Relaxed surfaces of CaSiO3 (I4/mcm)

Miller indices refer to the conventional cell with roughly a = 5.0 Å, c = 7.2 Å. A slab's termination, or an adsorbate's site, needn't be the most stable one. Unless it was free, the lattice is the bulk crystal's, which may come from another functional.

A (112) slab (10 Ca, 30 O and 10 Si atoms), relaxed in r2SCAN with the first 20 atoms held:
50
Lattice="5.057 0 0 0 7.1219 0 0 0 26.504" pbc="T T F"
O 1.275 0 11.409
O 3.803 0.15 11.409
O 3.803 3.411 11.409
O 1.275 3.561 11.409
O 2.655 5.341 12.567
Si 2.549 0 12.673
Ca 0.021 1.78 12.673
Si 2.549 3.561 12.673
Ca 0.021 5.341 12.673
O 2.444 1.78 12.779
O 3.824 0 13.937
O 3.824 3.561 13.937
O 1.296 3.711 13.937
O 1.296 6.972 13.937
O 0.147 1.78 15.095
Si 0.042 0 15.201
Ca 2.57 1.78 15.201
Si 0.042 3.561 15.201
Ca 2.57 5.341 15.201
O 4.994 5.341 15.308
O 2.593 5.341 7.415
Ca 5.023 5.341 7.639
Si 2.503 0.006 7.686
Ca 5.037 1.78 7.706
Si 2.503 3.555 7.686
O 2.397 1.78 7.931
O 3.832 3.602 8.837
O 3.832 7.08 8.837
O 1.211 3.755 8.853
O 1.211 6.928 8.853
O 0.099 1.78 10.011
Si 0.002 3.573 10.196
Ca 2.528 5.341 10.215
Si 0.002 7.109 10.196
Ca 2.526 1.78 10.263
O 4.945 5.341 10.26
O 3.815 0.096 16.375
O 3.815 3.465 16.375
O 1.321 3.594 16.387
O 1.321 7.089 16.387
O 2.651 5.341 17.512
O 2.464 1.78 17.607
Si 2.585 0.016 17.688
Si 2.585 3.545 17.688
Ca 0.055 5.341 18.102
O 3.779 0.007 18.884
O 1.42 3.646 18.914
O 3.779 3.554 18.884
O 1.42 7.037 18.914
Ca 0.139 1.78 18.966
